Relaxed structures: Cmcm CaTi2O4(001) on P-6m2 LiPd(10-10)

7 cells of CaTi2O4(001) on 9 of LiPd(10-10), with [110] along [1-21-3]; the film is strained by +0.9% and −2.5% in the plane and +0.9% along its normal. The learned potential PET-MAD placed the film on the substrate, for up to three pairs of terminations. DFT then relaxed up to 6 Å on each side of the interface, with the rest of the substrate held and the rest of the film rigid, and the same atoms of each slab alone.

The interface (21 Ca, 45 Li, 84 O, 45 Pd and 42 Ti atoms), relaxed in r2SCAN+rVV10:
237
Lattice="2.7602 4.1274 0 -16.5613 12.3823 0 0 0 40.32" pbc="T T F"
Li -2.768 4.125 7.287
Li -0.007 4.125 7.287
Li 2.753 4.125 7.287
Li -8.288 8.252 7.287
Li -5.528 8.252 7.287
Li -2.768 8.252 7.287
Li -13.809 12.38 7.287
Li -11.048 12.38 7.287
Li -8.288 12.38 7.287
Pd -1.387 2.061 8.243
Pd 1.373 2.061 8.243
Pd -6.907 6.188 8.243
Pd -4.147 6.188 8.243
Pd -1.387 6.188 8.243
Pd -12.428 10.316 8.243
Pd -9.668 10.316 8.243
Pd -6.907 10.316 8.243
Pd -12.428 14.443 8.243
Li -4.136 4.127 9.764
Li -1.376 4.127 9.764
Li 1.384 4.127 9.764
Li -9.657 8.254 9.764
Li -6.896 8.254 9.764
Li -4.136 8.254 9.764
Li -15.177 12.382 9.764
Li -12.417 12.382 9.764
Li -9.657 12.382 9.764
Pd 0 2.063 10.602
Pd -5.521 6.19 10.602
Pd -2.761 6.19 10.602
Pd 0 6.19 10.602
Pd -11.041 10.317 10.602
Pd -8.281 10.317 10.602
Pd -5.521 10.317 10.602
Pd -13.802 14.445 10.602
Pd -11.041 14.445 10.602
Li 0 0 12.174
Li -5.52 4.127 12.174
Li -2.76 4.127 12.174
Li 0 4.127 12.174
Li -11.041 8.255 12.174
Li -8.281 8.255 12.174
Li -5.52 8.255 12.174
Li -13.801 12.382 12.174
Li -11.041 12.382 12.174
Pd -1.382 2.053 12.995
Pd 1.371 2.066 12.971
Pd -6.898 6.206 12.955
Pd -4.147 6.189 12.967
Pd -1.372 6.198 12.961
Pd -12.412 10.309 12.963
Pd -9.656 10.327 12.999
Pd -6.908 10.331 12.985
Pd -12.422 14.448 12.959
Li -1.392 4.095 14.643
Li -4.098 8.268 14.571
Li -15.226 12.389 14.592
Li -12.383 12.368 14.56
Li -9.591 12.39 14.648
Li 1.323 4.107 14.656
Li -4.178 4.152 14.696
Li -9.651 8.291 14.664
Li -6.878 8.321 14.657
Pd -0.031 6.135 15.338
Pd -2.746 6.197 15.285
Pd -8.242 6.254 15.321
Pd -5.559 6.253 15.305
Pd -13.793 10.328 15.28
Pd -13.801 14.42 15.295
Pd -0.011 2.039 15.36
Pd -11.029 10.334 15.359
Pd -8.252 10.364 15.364
Li -2.784 3.983 16.901
Li -5.224 8.357 16.949
Li -13.792 12.349 16.914
Li -10.898 12.508 16.922
Li 2.618 3.982 16.968
Li -8.307 8.358 17.058
Pd -4.17 5.939 17.501
Pd -6.833 10.265 17.624
Pd -12.403 10.501 17.627
Pd -15.174 14.147 17.632
Pd -1.45 1.94 17.678
Pd -1.416 6.075 17.662
Li -10.922 8.473 17.674
Pd -9.582 10.58 17.707
Pd -12.408 14.461 17.668
Pd -6.758 6.582 17.769
Li 0.03 3.944 17.854
Li -2.92 8.141 18.145
O -4.17 8.088 19.587
O -10.885 8.596 19.594
O -14.863 13.342 19.627
O -0.222 3.438 19.65
O -2.189 5.661 19.655
O -6.185 10.346 19.653
O -12.854 10.994 19.669
Ti -0.28 1.385 19.904
Ti -4.234 6.074 19.911
Ti -6.212 8.341 19.912
Ti -8.194 10.736 19.911
Ti -14.898 11.33 19.894
Ti -2.255 3.647 19.962
Ti -10.153 13.095 19.973
O -4.164 4.167 20.712
O -8.105 8.848 20.721
O -14.032 15.972 20.689
O -6.09 6.497 20.824
O -10.066 11.217 20.805
O -12.027 13.592 20.791
O -2.134 1.808 20.86
Ti -8.093 6.883 21.239
Ti -10.098 9.231 21.229
Ti -14.016 13.974 21.24
Ti 0.581 3.967 21.269
Ti -1.375 6.317 21.253
Ti -3.379 8.667 21.258
Ti -12.043 11.625 21.255
O 0.508 1.976 21.697
O -1.464 4.297 21.715
O -3.422 6.684 21.7
O -5.409 8.986 21.686
O -12.112 9.583 21.694
O -7.387 11.378 21.704
O -14.09 11.979 21.7
Ca -1.356 2.451 23.114
Ca -3.318 4.822 23.091
Ca -5.301 7.161 23.106
Ca -7.268 9.524 23.085
Ca -9.244 11.869 23.106
Ca -15.93 12.489 23.088
Ca -11.214 14.248 23.094
O 1.041 4.316 23.181
O -5.675 4.898 23.169
O -0.947 6.682 23.174
O -7.656 7.251 23.157
O -9.621 9.605 23.163
O -11.595 11.977 23.18
O -13.57 14.349 23.156
O 0.465 1.911 24.574
O -1.506 4.269 24.574
O -3.478 6.628 24.574
O -5.449 8.986 24.574
O -12.153 9.576 24.574
O -7.421 11.345 24.574
O -14.124 11.934 24.574
Ti 0.561 3.94 25.002
Ti -1.411 6.299 25.002
Ti -8.114 6.889 25.002
Ti -3.382 8.658 25.002
Ti -10.086 9.247 25.002
Ti -12.057 11.606 25.002
Ti -14.029 13.964 25.002
O -2.253 1.72 25.651
O -4.225 4.079 25.651
O -6.197 6.437 25.651
O -8.168 8.796 25.651
O -10.14 11.154 25.651
O -12.111 13.513 25.651
O -14.083 15.871 25.651
Ti -0.34 1.267 26.303
Ti -2.311 3.626 26.303
Ti -4.283 5.984 26.303
Ti -6.254 8.343 26.303
Ti -8.226 10.701 26.303
Ti -14.929 11.291 26.303
Ti -10.197 13.06 26.303
O -0.24 3.298 26.728
O -2.212 5.657 26.728
O -4.184 8.015 26.728
O -10.887 8.605 26.728
O -6.155 10.374 26.728
O -12.858 10.963 26.728
O -14.83 13.322 26.728
O -0.797 0.911 28.182
Ca 1.578 2.765 28.182
O -2.769 3.27 28.182
Ca -0.394 5.123 28.182
O -4.74 5.629 28.182
Ca -7.097 5.713 28.182
Ca -2.365 7.482 28.182
O -6.712 7.987 28.182
Ca -9.069 8.071 28.182
O -8.684 10.346 28.182
Ca -11.04 10.43 28.182
O -10.655 12.704 28.182
Ca -13.012 12.788 28.182
O -12.627 15.063 28.182
O -0.249 3.301 29.624
O -2.22 5.66 29.624
O -4.192 8.018 29.624
O -10.895 8.608 29.624
O -6.163 10.377 29.624
O -12.867 10.966 29.624
O -14.838 13.325 29.624
Ti -0.334 1.274 30.025
Ti -2.306 3.632 30.025
Ti -4.278 5.991 30.025
Ti -6.249 8.349 30.025
Ti -8.221 10.708 30.025
Ti -14.924 11.298 30.025
Ti -10.192 13.066 30.025
O -2.251 1.716 30.674
O -4.222 4.075 30.674
O -6.194 6.433 30.674
O -8.165 8.791 30.674
O -10.137 11.15 30.674
O -12.108 13.509 30.674
O -14.08 15.867 30.674
Ti 0.582 3.932 31.368
Ti -1.389 6.291 31.368
Ti -8.093 6.881 31.368
Ti -3.361 8.649 31.368
Ti -10.064 9.239 31.368
Ti -12.036 11.598 31.368
Ti -14.008 13.956 31.368
O 0.468 1.893 31.811
O -1.503 4.252 31.811
O -3.475 6.61 31.811
O -5.446 8.969 31.811
O -12.15 9.559 31.811
O -7.418 11.328 31.811
O -14.121 11.917 31.811
Ca -1.432 2.371 33.086
O 1.11 4.338 33.096
Ca -3.404 4.73 33.086
O -5.593 4.927 33.096
O -0.861 6.696 33.096
Ca -5.375 7.088 33.086
O -7.565 7.286 33.096
Ca -7.347 9.447 33.086
O -9.536 9.644 33.096
Ca -9.319 11.805 33.086
O -11.508 12.003 33.096
Ca -16.022 12.395 33.086
Ca -11.29 14.164 33.086
O -13.479 14.361 33.096

The strained slab of Cmcm CaTi2O4(001) alone (21 Ca, 84 O and 42 Ti atoms), relaxed in r2SCAN+rVV10:
147
Lattice="2.7602 4.1274 0 -16.5613 12.3823 0 0 0 26.88" pbc="T T F"
O -0.324 3.29 6.662
O -2.295 5.649 6.661
O -4.267 8.008 6.661
O -10.97 8.597 6.661
O -6.239 10.366 6.661
O -12.942 10.956 6.661
O -14.913 13.314 6.661
Ti -0.215 1.398 7.225
Ti -2.187 3.756 7.225
Ti -4.158 6.115 7.224
Ti -6.131 8.473 7.225
Ti -8.101 10.832 7.224
Ti -14.804 11.422 7.224
Ti -10.074 13.19 7.225
O -2.196 1.796 7.782
O -4.168 4.155 7.782
O -6.139 6.513 7.782
O -8.111 8.872 7.782
O -10.082 11.23 7.782
O -12.054 13.589 7.782
O -14.025 15.947 7.782
Ti 0.602 3.991 8.317
Ti -6.102 4.582 8.317
Ti -1.369 6.351 8.317
Ti -8.072 6.94 8.318
Ti -10.045 9.299 8.317
Ti -12.016 11.657 8.317
Ti -13.988 14.016 8.318
O 0.495 1.959 8.865
O -1.477 4.318 8.865
O -3.449 6.676 8.865
O -5.42 9.035 8.865
O -12.123 9.624 8.865
O -7.392 11.393 8.865
O -14.095 11.983 8.865
O 1.03 4.332 10.242
O -5.674 4.921 10.242
O -0.942 6.69 10.242
O -7.646 7.28 10.242
O -9.617 9.638 10.242
O -11.589 11.997 10.242
O -13.56 14.356 10.242
Ca -1.365 2.46 10.258
Ca -3.337 4.819 10.258
Ca -5.308 7.177 10.258
Ca -7.28 9.536 10.258
Ca -9.251 11.894 10.258
Ca -15.955 12.484 10.258
Ca -11.223 14.253 10.258
O 0.467 1.933 11.677
O -1.504 4.291 11.677
O -3.476 6.65 11.677
O -5.447 9.008 11.677
O -12.151 9.598 11.677
O -7.419 11.367 11.677
O -14.122 11.957 11.677
Ti 0.563 3.962 12.105
Ti -1.409 6.321 12.105
Ti -8.112 6.911 12.105
Ti -3.38 8.68 12.105
Ti -10.084 9.269 12.105
Ti -12.055 11.628 12.105
Ti -14.027 13.986 12.105
O -2.251 1.742 12.754
O -4.223 4.101 12.754
O -6.194 6.459 12.754
O -8.166 8.818 12.754
O -10.138 11.176 12.754
O -12.109 13.535 12.754
O -14.081 15.893 12.754
Ti -0.338 1.289 13.406
Ti -2.309 3.648 13.406
Ti -4.281 6.006 13.406
Ti -6.252 8.365 13.406
Ti -8.224 10.723 13.406
Ti -14.927 11.313 13.406
Ti -10.195 13.082 13.406
O -0.238 3.32 13.831
O -2.21 5.679 13.831
O -4.181 8.037 13.831
O -10.885 8.627 13.831
O -6.153 10.396 13.831
O -12.856 10.985 13.831
O -14.828 13.344 13.831
O -0.795 0.933 15.285
Ca 1.58 2.787 15.285
O -2.767 3.292 15.285
Ca -0.392 5.145 15.285
Ca -7.095 5.735 15.285
O -4.738 5.651 15.285
Ca -2.363 7.504 15.285
O -6.71 8.009 15.285
Ca -9.066 8.093 15.285
O -8.681 10.368 15.285
Ca -11.038 10.452 15.285
O -10.653 12.726 15.285
Ca -13.01 12.81 15.285
O -12.625 15.085 15.285
O -0.246 3.323 16.727
O -2.218 5.682 16.727
O -4.19 8.04 16.727
O -10.893 8.63 16.727
O -6.161 10.399 16.727
O -12.865 10.988 16.727
O -14.836 13.347 16.727
Ti -0.332 1.296 17.128
Ti -2.304 3.654 17.128
Ti -4.276 6.013 17.128
Ti -6.247 8.371 17.128
Ti -8.219 10.73 17.128
Ti -14.922 11.32 17.128
Ti -10.19 13.088 17.128
O -2.248 1.738 17.777
O -4.22 4.096 17.777
O -6.192 6.455 17.777
O -8.163 8.813 17.777
O -10.135 11.172 17.777
O -12.106 13.531 17.777
O -14.078 15.889 17.777
Ti 0.584 3.954 18.471
Ti -1.387 6.313 18.471
Ti -8.091 6.903 18.471
Ti -3.359 8.671 18.471
Ti -10.062 9.261 18.471
Ti -12.034 11.62 18.471
Ti -14.005 13.978 18.471
O 0.471 1.915 18.914
O -1.501 4.274 18.914
O -3.473 6.632 18.914
O -5.444 8.991 18.914
O -12.148 9.581 18.914
O -7.416 11.35 18.914
O -14.119 11.939 18.914
Ca -1.43 2.393 20.189
O 1.112 4.36 20.199
Ca -3.402 4.752 20.189
O -5.591 4.949 20.199
O -0.859 6.718 20.199
Ca -5.373 7.11 20.189
O -7.563 7.308 20.199
Ca -7.345 9.469 20.189
O -9.534 9.666 20.199
Ca -9.316 11.827 20.189
O -11.506 12.025 20.199
Ca -16.02 12.417 20.189
Ca -11.288 14.186 20.189
O -13.477 14.383 20.199

The interface (21 Ca, 45 Li, 84 O, 45 Pd and 42 Ti atoms), relaxed in r2SCAN+rVV10:
237
Lattice="2.7602 4.1274 0 -16.5613 12.3823 0 0 0 40.32" pbc="T T F"
Li -2.768 4.125 6.921
Li -0.007 4.125 6.921
Li 2.753 4.125 6.921
Li -8.288 8.252 6.921
Li -5.528 8.252 6.921
Li -2.768 8.252 6.921
Li -13.809 12.38 6.921
Li -11.048 12.38 6.921
Li -8.288 12.38 6.921
Pd -1.387 2.061 7.877
Pd 1.373 2.061 7.877
Pd -6.907 6.188 7.877
Pd -4.147 6.188 7.877
Pd -1.387 6.188 7.877
Pd -12.428 10.316 7.877
Pd -9.668 10.316 7.877
Pd -6.907 10.316 7.877
Pd -12.428 14.443 7.877
Li -4.136 4.127 9.398
Li -1.376 4.127 9.398
Li 1.384 4.127 9.398
Li -9.657 8.254 9.398
Li -6.896 8.254 9.398
Li -4.136 8.254 9.398
Li -15.177 12.382 9.398
Li -12.417 12.382 9.398
Li -9.657 12.382 9.398
Pd 0 2.063 10.236
Pd -5.521 6.19 10.236
Pd -2.761 6.19 10.236
Pd 0 6.19 10.236
Pd -11.041 10.317 10.236
Pd -8.281 10.317 10.236
Pd -5.521 10.317 10.236
Pd -13.802 14.445 10.236
Pd -11.041 14.445 10.236
Li 0 0 11.808
Li -5.52 4.127 11.808
Li -2.76 4.127 11.808
Li 0 4.127 11.808
Li -11.041 8.255 11.808
Li -8.281 8.255 11.808
Li -5.52 8.255 11.808
Li -13.801 12.382 11.808
Li -11.041 12.382 11.808
Pd -1.381 2.064 12.607
Pd 1.376 2.069 12.588
Pd -6.905 6.195 12.607
Pd -4.141 6.183 12.579
Pd -1.372 6.184 12.597
Pd -12.411 10.318 12.595
Pd -9.655 10.33 12.632
Pd -6.9 10.318 12.61
Pd -12.424 14.451 12.596
Li -4.152 4.1 14.244
Li -1.397 4.117 14.248
Li 1.339 4.131 14.212
Li -4.193 8.26 14.218
Li -15.184 12.389 14.218
Li -12.367 12.398 14.219
Li -9.655 8.291 14.302
Li -6.882 8.255 14.336
Li -9.596 12.402 14.32
Pd -5.501 6.172 14.917
Pd -2.781 6.166 14.921
Pd -13.786 10.359 14.92
Pd -13.818 14.446 14.922
Pd -0.005 2.063 14.956
Pd -8.282 6.203 14.973
Pd -0.005 6.173 14.96
Pd -11.042 10.369 14.973
Pd -8.237 10.355 14.979
Li 2.659 4.064 16.541
Li -2.961 8.292 16.512
Li -8.292 8.345 16.582
Li -13.734 12.437 16.639
Li -10.926 12.495 16.663
Li -0.055 4.045 16.813
Li -2.778 4.113 16.759
Pd -1.427 6.263 17.227
Pd -6.836 6.427 17.204
Pd -12.424 14.548 17.219
Pd -1.415 1.931 17.299
Pd -4.174 6.137 17.267
Pd -9.633 10.389 17.254
Pd -6.861 10.386 17.341
Pd -12.405 10.474 17.278
Pd -15.209 14.306 17.277
Li -11.14 8.346 18.101
Li -5.218 8.365 18.155
Ca -4.854 4.039 19.536
Ca 1.975 3.528 19.606
Ca -8.647 8.799 19.629
Ca -12.733 13.444 19.73
Ca -0.093 5.803 19.815
Ca -10.759 11.038 19.827
Ca -6.823 6.349 19.945
O -4.387 8.261 19.987
O -10.982 8.8 20.01
O -0.274 3.612 20.085
O -2.323 6.008 20.086
O -6.306 10.716 20.065
O -12.975 11.259 20.061
O -14.947 13.684 20.07
O -0.986 1.12 21.295
O -2.978 3.494 21.279
O -4.937 5.776 21.277
O -6.937 8.227 21.297
O -8.898 10.516 21.287
O -10.866 12.912 21.284
O -12.841 15.283 21.277
Ti -0.861 3.169 21.688
Ti -2.893 5.494 21.667
Ti -4.807 7.857 21.711
Ti -6.832 10.251 21.695
Ti -13.53 10.83 21.687
Ti -8.771 12.574 21.692
Ti -15.488 13.198 21.682
O 0.965 2.669 22.543
O -1.005 5.053 22.481
O -2.978 7.359 22.524
O -9.699 7.975 22.537
O -4.934 9.768 22.451
O -11.638 10.341 22.459
O -13.628 12.714 22.491
Ti -3.762 2.869 23.039
Ti 0.963 4.639 23.034
Ti -5.74 5.193 23.027
Ti -7.727 7.601 23.036
Ti -9.688 9.927 23.036
Ti -11.668 12.307 23.026
Ti -13.63 14.67 23.036
O -5.69 7.223 23.439
O -9.633 11.936 23.45
O -1.753 2.516 23.465
O -3.714 4.848 23.473
O -7.661 9.583 23.478
O -16.332 12.525 23.469
O -11.604 14.303 23.465
Ca 0.11 1.986 24.891
Ca -1.862 4.345 24.891
O 0.495 4.261 24.892
O -6.209 4.85 24.892
O -1.477 6.619 24.892
Ca -3.834 6.703 24.891
O -8.18 7.209 24.892
Ca -5.805 9.062 24.891
O -10.152 9.567 24.892
Ca -12.508 9.651 24.891
Ca -7.777 11.42 24.891
O -12.123 11.926 24.892
Ca -14.48 12.01 24.891
O -14.095 14.284 24.892
O -1.708 2.52 26.345
O -3.68 4.879 26.345
O -5.651 7.237 26.345
O -7.623 9.596 26.345
O -9.595 11.954 26.345
O -16.298 12.544 26.345
O -11.566 14.313 26.345
Ti -3.776 2.847 26.77
Ti 0.956 4.616 26.77
Ti -5.747 5.205 26.77
Ti -7.719 7.564 26.77
Ti -9.691 9.922 26.77
Ti -11.662 12.281 26.77
Ti -13.634 14.639 26.77
O 1.01 2.71 27.423
O -0.962 5.069 27.423
O -2.933 7.427 27.423
O -9.637 8.017 27.423
O -4.905 9.786 27.423
O -11.608 10.375 27.423
O -13.58 12.734 27.423
Ti -0.905 3.162 28.072
Ti -2.877 5.52 28.072
Ti -4.848 7.879 28.072
Ti -6.82 10.237 28.072
Ti -13.523 10.827 28.072
Ti -8.792 12.596 28.072
Ti -15.495 13.185 28.072
O -1.002 1.133 28.497
O -2.974 3.492 28.497
O -4.945 5.85 28.497
O -6.917 8.209 28.497
O -8.888 10.567 28.497
O -10.86 12.926 28.497
O -12.832 15.284 28.497
Ca 1.891 3.418 29.909
O -0.447 3.522 29.935
Ca -4.812 4.008 29.909
Ca -0.08 5.777 29.909
O -2.418 5.881 29.935
Ca -6.784 6.367 29.909
O -4.39 8.239 29.935
Ca -8.755 8.725 29.909
O -11.093 8.829 29.935
O -6.361 10.598 29.935
Ca -10.727 11.084 29.909
O -13.065 11.187 29.935
Ca -12.699 13.442 29.909
O -15.036 13.546 29.935
O -0.973 1.155 31.299
O -2.945 3.514 31.299
O -4.916 5.872 31.299
O -6.888 8.231 31.299
O -8.86 10.59 31.299
O -10.831 12.948 31.299
O -12.803 15.307 31.299
Ti -0.876 3.19 31.856
Ti -2.848 5.549 31.856
Ti -4.819 7.908 31.856
Ti -6.791 10.266 31.856
Ti -13.494 10.856 31.856
Ti -8.763 12.625 31.856
Ti -15.466 13.214 31.856
O 1.073 2.772 32.398
O -0.899 5.13 32.398
O -7.602 5.72 32.398
O -2.87 7.489 32.398
O -9.574 8.078 32.398
O -11.545 10.437 32.398
O -13.517 12.795 32.398
Ti -3.649 2.957 32.92
Ti 1.083 4.725 32.92
Ti -5.621 5.315 32.92
Ti -7.592 7.674 32.92
Ti -9.564 10.032 32.92
Ti -11.535 12.391 32.92
Ti -13.507 14.749 32.92
O -1.786 2.493 33.496
O -3.758 4.852 33.496
O -5.73 7.21 33.496
O -7.701 9.569 33.496
O -9.673 11.928 33.496
O -16.376 12.517 33.496
O -11.644 14.286 33.496

The strained slab of Cmcm CaTi2O4(001) alone (21 Ca, 84 O and 42 Ti atoms), relaxed in r2SCAN+rVV10:
147
Lattice="2.7602 4.1274 0 -16.5613 12.3823 0 0 0 26.88" pbc="T T F"
Ca 1.866 3.408 6.614
Ca -4.837 3.998 6.614
Ca -0.105 5.767 6.614
Ca -6.809 6.357 6.614
Ca -8.78 8.715 6.614
Ca -10.752 11.074 6.614
Ca -12.723 13.432 6.614
O -0.336 3.595 6.7
O -2.308 5.954 6.7
O -4.279 8.312 6.7
O -10.983 8.902 6.7
O -6.251 10.671 6.7
O -12.954 11.26 6.7
O -14.926 13.619 6.7
O -0.991 1.135 7.957
O -2.963 3.493 7.957
O -4.934 5.852 7.957
O -6.906 8.21 7.957
O -8.877 10.569 7.957
O -10.849 12.928 7.957
O -12.821 15.286 7.957
Ti -0.868 3.177 8.404
Ti -2.84 5.536 8.404
Ti -4.811 7.894 8.404
Ti -6.783 10.253 8.404
Ti -13.486 10.843 8.404
Ti -8.754 12.611 8.404
Ti -15.458 13.201 8.404
O 1.005 2.712 9.146
O -0.967 5.07 9.146
O -2.939 7.429 9.146
O -9.642 8.018 9.146
O -4.91 9.787 9.146
O -11.614 10.377 9.146
O -13.585 12.735 9.146
Ti -3.768 2.878 9.741
Ti 0.964 4.647 9.741
Ti -5.74 5.237 9.741
Ti -7.712 7.595 9.741
Ti -9.683 9.954 9.741
Ti -11.655 12.312 9.741
Ti -13.626 14.671 9.741
O -1.72 2.532 10.145
O -3.692 4.89 10.145
O -5.664 7.249 10.145
O -7.635 9.607 10.145
O -9.607 11.966 10.145
O -16.31 12.555 10.145
O -11.578 14.324 10.145
Ca 0.121 2.001 11.594
O 0.506 4.275 11.595
Ca -1.851 4.359 11.594
O -6.198 4.865 11.595
O -1.466 6.634 11.595
Ca -3.823 6.718 11.594
O -8.169 7.223 11.595
Ca -5.794 9.077 11.594
O -10.141 9.582 11.595
Ca -12.498 9.666 11.594
Ca -7.766 11.435 11.594
O -12.112 11.941 11.595
Ca -14.469 12.025 11.594
O -14.084 14.299 11.595
O -1.697 2.535 13.048
O -3.669 4.894 13.048
O -5.64 7.252 13.048
O -7.612 9.611 13.048
O -9.584 11.969 13.048
O -16.287 12.559 13.048
O -11.555 14.328 13.048
Ti -3.765 2.861 13.474
Ti 0.967 4.63 13.474
Ti -5.736 5.22 13.474
Ti -7.708 7.579 13.474
Ti -9.68 9.937 13.474
Ti -11.651 12.296 13.474
Ti -13.623 14.654 13.474
O 1.021 2.725 14.127
O -0.951 5.083 14.127
O -2.922 7.442 14.127
O -9.626 8.032 14.127
O -4.894 9.8 14.127
O -11.597 10.39 14.127
O -13.569 12.749 14.127
Ti -0.894 3.176 14.776
Ti -2.866 5.535 14.776
Ti -4.837 7.894 14.776
Ti -6.809 10.252 14.776
Ti -13.512 10.842 14.776
Ti -8.78 12.611 14.776
Ti -15.484 13.2 14.776
O -0.991 1.148 15.201
O -2.962 3.506 15.201
O -4.934 5.865 15.201
O -6.906 8.223 15.201
O -8.877 10.582 15.201
O -10.849 12.941 15.201
O -12.82 15.299 15.201
Ca 1.902 3.433 16.612
O -0.436 3.537 16.639
Ca -4.801 4.023 16.612
Ca -0.069 5.792 16.612
O -2.407 5.895 16.639
Ca -6.773 6.381 16.612
O -4.379 8.254 16.639
Ca -8.744 8.74 16.612
O -11.082 8.844 16.639
O -6.351 10.613 16.639
Ca -10.716 11.098 16.612
O -13.054 11.202 16.639
Ca -12.688 13.457 16.612
O -15.025 13.561 16.639
O -0.962 1.17 18.003
O -2.934 3.529 18.003
O -4.905 5.887 18.003
O -6.877 8.246 18.003
O -8.848 10.604 18.003
O -10.82 12.963 18.003
O -12.792 15.321 18.003
Ti -0.865 3.205 18.559
Ti -2.837 5.564 18.559
Ti -4.808 7.922 18.559
Ti -6.78 10.281 18.559
Ti -13.483 10.871 18.559
Ti -8.752 12.639 18.559
Ti -15.455 13.229 18.559
O 1.084 2.786 19.102
O -0.888 5.145 19.102
O -7.591 5.735 19.102
O -2.859 7.503 19.102
O -9.563 8.093 19.102
O -11.534 10.452 19.102
O -13.506 12.81 19.102
Ti -3.638 2.971 19.623
Ti 1.094 4.74 19.623
Ti -5.61 5.33 19.623
Ti -7.581 7.688 19.623
Ti -9.553 10.047 19.623
Ti -11.524 12.405 19.623
Ti -13.496 14.764 19.623
O -1.775 2.508 20.199
O -3.747 4.867 20.199
O -5.719 7.225 20.199
O -7.69 9.584 20.199
O -9.662 11.942 20.199
O -16.365 12.532 20.199
O -11.633 14.301 20.199
